Relaxed surfaces of Zr4C3In (P63/mmc)

Miller indices refer to the conventional cell with roughly a = 3.3 Å, c = 25.6 Å. A slab's termination, or an adsorbate's site, needn't be the most stable one. Unless it was free, the lattice is the bulk crystal's, which may come from another functional.

A (0001) slab (6 C, 2 In and 8 Zr atoms), relaxed in PBEsol with the first 9 atoms held:
16
Lattice="3.3319 0 0 -1.6659 2.8855 0 0 0 38.0343" pbc="T T F"
Zr 0 1.924 12.59
C 0 0 13.883
Zr 1.666 0.962 15.175
C 0 1.924 16.634
Zr 0 0 17.769
In 1.666 0.962 20.265
Zr 0 0 22.761
C 0 1.924 23.896
Zr 1.666 0.962 25.355
In 0 1.924 7.522
Zr 0 0 9.995
C 1.666 0.962 11.141
C 0 0 26.644
Zr 0 1.924 27.934
C 1.666 0.962 29.415
Zr 0 0 30.509

A (10-10) slab (24 C, 8 In and 32 Zr atoms), relaxed in PBEsol:
64
Lattice="3.3319 0 0 0 25.5301 0 0 0 31.3512" pbc="T T F"
In 0 19.148 7.76
Zr 1.666 16.65 8.636
Zr 1.666 21.645 8.636
C 0 15.555 9.507
C 0 22.74 9.507
In 1.666 19.148 10.438
Zr 1.666 14.185 10.604
Zr 1.666 24.11 10.604
C 0 12.838 11.392
C 0 25.457 11.392
Zr 0 16.745 11.456
Zr 0 21.55 11.456
Zr 1.666 1.189 12.384
Zr 1.666 11.576 12.384
C 1.666 15.55 12.407
C 1.666 22.746 12.407
C 0 2.678 13.227
C 0 10.087 13.227
Zr 0 14.139 13.362
Zr 0 24.156 13.362
In 0 19.148 13.475
Zr 1.666 3.839 14.103
Zr 1.666 8.926 14.103
C 1.666 12.79 14.244
C 1.666 25.505 14.244
Zr 1.666 16.689 14.355
Zr 1.666 21.607 14.355
In 0 6.383 15.042
Zr 0 1.291 15.167
Zr 0 11.474 15.167
C 0 15.524 15.286
C 0 22.771 15.286
C 1.666 2.759 16.065
C 1.666 10.006 16.065
Zr 1.666 14.056 16.184
Zr 1.666 24.239 16.184
In 1.666 19.148 16.309
Zr 0 3.924 16.997
Zr 0 8.842 16.997
C 0 0.025 17.107
C 0 12.74 17.107
Zr 0 16.604 17.249
Zr 0 21.691 17.249
In 1.666 6.383 17.876
Zr 1.666 1.374 17.989
Zr 1.666 11.391 17.989
C 1.666 15.443 18.125
C 1.666 22.852 18.125
C 0 2.785 18.945
C 0 9.98 18.945
Zr 0 13.954 18.967
Zr 0 24.342 18.967
Zr 1.666 3.98 19.895
Zr 1.666 8.785 19.895
C 1.666 0.073 19.959
C 1.666 12.692 19.959
Zr 0 1.42 20.747
Zr 0 11.345 20.747
In 0 6.383 20.913
C 1.666 2.79 21.844
C 1.666 9.975 21.844
Zr 0 3.885 22.715
Zr 0 8.88 22.715
In 1.666 6.383 23.592
